Relaxed structures: Ra2TlTaO6

In Ra2TlTaO6, every Ra atom was replaced by Sr or Ba. Each began in the structure of Ra2TlTaO6, and the atoms and the lattice relaxed within its symmetry.

Ra2TlTaO6 (Fm-3m), relaxed in AM05 (VASP):
{"group": "Fm-3m", "cell": {"a": 8.493}, "sites": [["O", "24e", 0, 0, 0.2657], ["Ra", "8c", 0.25, 0.25, 0.25], ["Ta", "4b", 0, 0, 0.5], ["Tl", "4a", 0, 0, 0]]}

Ra2TlTaO6 (Fm-3m), relaxed in r2SCAN-L (VASP):
{"group": "Fm-3m", "cell": {"a": 8.541}, "sites": [["O", "24e", 0, 0, 0.2659], ["Ra", "8c", 0.25, 0.25, 0.25], ["Ta", "4b", 0, 0, 0.5], ["Tl", "4a", 0, 0, 0]]}

Ra2TlTaO6 (Fm-3m), relaxed in LAK (VASP):
{"group": "Fm-3m", "cell": {"a": 8.607}, "sites": [["O", "24e", 0, 0, 0.2666], ["Ra", "8c", 0.25, 0.25, 0.25], ["Ta", "4b", 0, 0, 0.5], ["Tl", "4a", 0, 0, 0]]}

Sr2TlTaO6 (Fm-3m), relaxed in PBEsol (our DFT code):
{"group": "Fm-3m", "cell": {"a": 8.293}, "sites": [["O", "24e", 0, 0, 0.2632], ["Sr", "8c", 0.25, 0.25, 0.25], ["Ta", "4b", 0, 0, 0.5], ["Tl", "4a", 0, 0, 0]]}

Sr2TlTaO6 (Fm-3m), relaxed in AM05 (VASP):
{"group": "Fm-3m", "cell": {"a": 8.311}, "sites": [["O", "24e", 0, 0, 0.2633], ["Sr", "8c", 0.25, 0.25, 0.25], ["Ta", "4b", 0, 0, 0.5], ["Tl", "4a", 0, 0, 0]]}

Sr2TlTaO6 (Fm-3m), relaxed in r2SCAN-L (VASP):
{"group": "Fm-3m", "cell": {"a": 8.339}, "sites": [["O", "24e", 0, 0, 0.2633], ["Sr", "8c", 0.25, 0.25, 0.25], ["Ta", "4b", 0, 0, 0.5], ["Tl", "4a", 0, 0, 0]]}

Sr2TlTaO6 (Fm-3m), relaxed in LAK (VASP):
{"group": "Fm-3m", "cell": {"a": 8.381}, "sites": [["O", "24e", 0, 0, 0.2637], ["Sr", "8c", 0.25, 0.25, 0.25], ["Ta", "4b", 0, 0, 0.5], ["Tl", "4a", 0, 0, 0]]}

Sr2TlTaO6 (Fm-3m), relaxed in HSE06 (our DFT code):
{"group": "Fm-3m", "cell": {"a": 8.294}, "sites": [["O", "24e", 0, 0, 0.2632], ["Sr", "8c", 0.25, 0.25, 0.25], ["Ta", "4b", 0, 0, 0.5], ["Tl", "4a", 0, 0, 0]]}

Ba2TlTaO6 (Fm-3m), relaxed in r2SCAN-L (VASP):
{"group": "Fm-3m", "cell": {"a": 8.453}, "sites": [["Ba", "8c", 0.25, 0.25, 0.25], ["O", "24e", 0, 0, 0.2648], ["Ta", "4b", 0, 0, 0.5], ["Tl", "4a", 0, 0, 0]]}

Ba2TlTaO6 (Fm-3m), relaxed in LAK (VASP):
{"group": "Fm-3m", "cell": {"a": 8.515}, "sites": [["Ba", "8c", 0.25, 0.25, 0.25], ["O", "24e", 0, 0, 0.2654], ["Ta", "4b", 0, 0, 0.5], ["Tl", "4a", 0, 0, 0]]}

Ba2TlTaO6 (Fm-3m), held on the lattice of Ra2TlTaO6, relaxed in r2SCAN (our DFT code):
{"group": "Fm-3m", "cell": {"a": 8.517}, "sites": [["Ba", "8c", 0.25, 0.25, 0.25], ["O", "24e", 0, 0, 0.2658], ["Ta", "4b", 0, 0, 0.5], ["Tl", "4a", 0, 0, 0]]}

Ba2TlTaO6 (Fm-3m), held on the lattice of Ra2TlTaO6, relaxed in PBEsol (our DFT code):
{"group": "Fm-3m", "cell": {"a": 8.475}, "sites": [["Ba", "8c", 0.25, 0.25, 0.25], ["O", "24e", 0, 0, 0.2654], ["Ta", "4b", 0, 0, 0.5], ["Tl", "4a", 0, 0, 0]]}

Ba2TlTaO6 (Fm-3m), held on the lattice of Ra2TlTaO6, relaxed in r2SCAN-L (VASP):
{"group": "Fm-3m", "cell": {"a": 8.541}, "sites": [["Ba", "8c", 0.25, 0.25, 0.25], ["O", "24e", 0, 0, 0.2657], ["Ta", "4b", 0, 0, 0.5], ["Tl", "4a", 0, 0, 0]]}

Ba2TlTaO6 (Fm-3m), held on the lattice of Ra2TlTaO6, relaxed in LAK (VASP):
{"group": "Fm-3m", "cell": {"a": 8.607}, "sites": [["Ba", "8c", 0.25, 0.25, 0.25], ["O", "24e", 0, 0, 0.2664], ["Ta", "4b", 0, 0, 0.5], ["Tl", "4a", 0, 0, 0]]}

Ba2TlTaO6 (Fm-3m), held on the lattice of Ra2TlTaO6, relaxed in HSE06 (our DFT code):
{"group": "Fm-3m", "cell": {"a": 8.487}, "sites": [["Ba", "8c", 0.25, 0.25, 0.25], ["O", "24e", 0, 0, 0.2653], ["Ta", "4b", 0, 0, 0.5], ["Tl", "4a", 0, 0, 0]]}
